Relaxed structures: SrPbTeO6

Shear strain was applied to SrPbTeO6 between [0001] and [11-20]. The strain is the decrease of the right angle between them, in hundredths of a radian. Indices refer to the conventional cell of the ordered crystal (P312). Only the atoms relaxed in the strained cells.

SrPbTeO6 (P312), relaxed in r2SCAN+rVV10:
{"group": "P312", "cell": {"a": 5.45, "c": 5.261}, "sites": [["O", "6l", 0.3874, 0.0319, 0.7118], ["Pb", "1d", "1/3", "2/3", 0.5], ["Sr", "1a", 0, 0, 0], ["Te", "1f", "2/3", "1/3", 0.5]]}

SrPbTeO6 (P312), +1.5% shear strain between [0001] and [11-20], relaxed in r2SCAN:
{"group": "C2", "cell": {"a": 5.46, "b": 9.458, "c": 5.318, "beta": 90.86}, "sites": [["O", "4c", 0.1265, 0.516, 0.2904], ["O", "4c", 0.1591, 0.8061, 0.2906], ["O", "4c", 0.2073, 0.178, 0.29], ["Pb", "2b", 0, 0.3334, 0.5], ["Sr", "2a", 0, 0.9999, 0], ["Te", "2b", 0, 0.6665, 0.5]]}

SrPbTeO6 (P312), +1.5% shear strain between [0001] and [11-20], relaxed in PBEsol:
{"group": "C2", "cell": {"a": 5.463, "b": 9.462, "c": 5.296, "beta": 90.86}, "sites": [["O", "4c", 0.1275, 0.5157, 0.2876], ["O", "4c", 0.1591, 0.8067, 0.2878], ["O", "4c", 0.2063, 0.1777, 0.2871], ["Pb", "2b", 0, 0.3334, 0.5], ["Sr", "2a", 0, 0, 0], ["Te", "2b", 0, 0.6665, 0.5]]}

SrPbTeO6 (P312), +1.5% shear strain between [0001] and [11-20], relaxed in r2SCAN+rVV10:
{"group": "C2", "cell": {"a": 5.45, "b": 9.439, "c": 5.262, "beta": 90.86}, "sites": [["O", "4c", 0.1268, 0.5159, 0.2884], ["O", "4c", 0.1592, 0.8061, 0.2885], ["O", "4c", 0.2072, 0.1781, 0.2878], ["Pb", "2b", 0, 0.3334, 0.5], ["Sr", "2a", 0, 0.9999, 0], ["Te", "2b", 0, 0.6665, 0.5]]}

SrPbTeO6 (P312), +3% shear strain between [0001] and [11-20], relaxed in r2SCAN:
{"group": "C2", "cell": {"a": 5.461, "b": 9.458, "c": 5.318, "beta": 91.72}, "sites": [["O", "4c", 0.1244, 0.516, 0.2905], ["O", "4c", 0.1564, 0.8059, 0.2909], ["O", "4c", 0.2048, 0.1783, 0.2895], ["Pb", "2b", 0, 0.3335, 0.5], ["Sr", "2a", 0, 0.9998, 0], ["Te", "2b", 0, 0.6663, 0.5]]}

SrPbTeO6 (P312), +3% shear strain between [0001] and [11-20], relaxed in PBEsol:
{"group": "C2", "cell": {"a": 5.464, "b": 9.462, "c": 5.296, "beta": 91.72}, "sites": [["O", "4c", 0.1253, 0.5157, 0.2877], ["O", "4c", 0.1565, 0.8065, 0.288], ["O", "4c", 0.2038, 0.178, 0.2867], ["Pb", "2b", 0, 0.3335, 0.5], ["Sr", "2a", 0, 0.9999, 0], ["Te", "2b", 0, 0.6663, 0.5]]}

SrPbTeO6 (P312), +3% shear strain between [0001] and [11-20], relaxed in r2SCAN+rVV10:
{"group": "C2", "cell": {"a": 5.45, "b": 9.439, "c": 5.262, "beta": 91.72}, "sites": [["O", "4c", 0.1248, 0.5159, 0.2885], ["O", "4c", 0.1567, 0.8059, 0.2888], ["O", "4c", 0.2048, 0.1784, 0.2873], ["Pb", "2b", 0, 0.3335, 0.5], ["Sr", "2a", 0, 0.9998, 0], ["Te", "2b", 0, 0.6663, 0.5]]}

SrPbTeO6 (P312), +4.5% shear strain between [0001] and [11-20], relaxed in r2SCAN:
{"group": "C2", "cell": {"a": 5.462, "b": 9.458, "c": 5.319, "beta": 92.58}, "sites": [["O", "4c", 0.122, 0.516, 0.2904], ["O", "4c", 0.1538, 0.8057, 0.2911], ["O", "4c", 0.2023, 0.1786, 0.2891], ["Pb", "2b", 0, 0.3335, 0.5], ["Sr", "2a", 0, 0.9997, 0], ["Te", "2b", 0, 0.6662, 0.5]]}

SrPbTeO6 (P312), +4.5% shear strain between [0001] and [11-20], relaxed in PBEsol:
{"group": "C2", "cell": {"a": 5.465, "b": 9.462, "c": 5.297, "beta": 92.58}, "sites": [["O", "4c", 0.1229, 0.5156, 0.2876], ["O", "4c", 0.1538, 0.8063, 0.2882], ["O", "4c", 0.2013, 0.1784, 0.2863], ["Pb", "2b", 0, 0.3335, 0.5], ["Sr", "2a", 0, 0.9997, 0], ["Te", "2b", 0, 0.6661, 0.5]]}

SrPbTeO6 (P312), +4.5% shear strain between [0001] and [11-20], relaxed in r2SCAN+rVV10:
{"group": "C2", "cell": {"a": 5.451, "b": 9.439, "c": 5.263, "beta": 92.58}, "sites": [["O", "4c", 0.1227, 0.5159, 0.2886], ["O", "4c", 0.1541, 0.8057, 0.2889], ["O", "4c", 0.2023, 0.1788, 0.2868], ["Pb", "2b", 0, 0.3335, 0.5], ["Sr", "2a", 0, 0.9996, 0], ["Te", "2b", 0, 0.6662, 0.5]]}
